Relaxed surfaces of Zr2Cu (I4/mmm)

Miller indices refer to the conventional cell with roughly a = 3.2 Å, c = 11.2 Å. A slab's termination, or an adsorbate's site, needn't be the most stable one. Unless it was free, the lattice is the bulk crystal's, which may come from another functional.

A (001) slab (2 Cu and 4 Zr atoms), relaxed in RPBE:
6
Lattice="3.2559 0 0 0 3.2559 0 0 0 24.1585" pbc="T T F"
Zr 0 0 7.61
Cu 1.628 1.628 9.252
Zr 0 0 11.01
Zr 1.628 1.628 13.149
Cu 0 0 14.906
Zr 1.628 1.628 16.549

A (001) slab with O added as an adsorbate (8 Cu, 1 O and 16 Zr atoms), relaxed in RPBE with the first 16 atoms held:
25
Lattice="6.5118 0 0 0 6.5118 0 0 0 24.1585" pbc="T T F"
Zr 0 0 6.36
Zr 3.256 0 6.36
Zr 0 3.256 6.36
Zr 3.256 3.256 6.36
Cu 1.628 1.628 8.002
Cu 4.884 1.628 8.002
Cu 1.628 4.884 8.002
Cu 4.884 4.884 8.002
Zr 0 0 9.76
Zr 3.256 0 9.76
Zr 0 3.256 9.76
Zr 3.256 3.256 9.76
Zr 1.628 1.628 11.899
Zr 4.884 1.628 11.899
Zr 1.628 4.884 11.899
Zr 4.884 4.884 11.899
Cu 0 0 13.367
Cu 3.256 0 13.73
Cu 0 3.256 13.73
Cu 3.256 3.256 13.836
Zr 1.555 1.555 15.332
Zr 4.956 1.555 15.332
Zr 1.555 4.956 15.332
Zr 4.956 4.956 15.332
O 0 0 15.942

A (001) slab (8 Cu and 16 Zr atoms), relaxed in RPBE with the first 16 atoms held:
24
Lattice="6.5118 0 0 0 6.5118 0 0 0 24.1585" pbc="T T F"
Zr 0 0 6.36
Zr 3.256 0 6.36
Zr 0 3.256 6.36
Zr 3.256 3.256 6.36
Cu 1.628 1.628 8.002
Cu 4.884 1.628 8.002
Cu 1.628 4.884 8.002
Cu 4.884 4.884 8.002
Zr 0 0 9.76
Zr 3.256 0 9.76
Zr 0 3.256 9.76
Zr 3.256 3.256 9.76
Zr 1.628 1.628 11.899
Zr 4.884 1.628 11.899
Zr 1.628 4.884 11.899
Zr 4.884 4.884 11.899
Cu 3.294 3.294 13.667
Cu 6.473 3.295 13.667
Cu 3.295 6.473 13.667
Cu 6.472 6.472 13.669
Zr 1.626 1.626 15.24
Zr 4.882 1.627 15.304
Zr 1.627 4.882 15.304
Zr 4.882 4.882 15.366
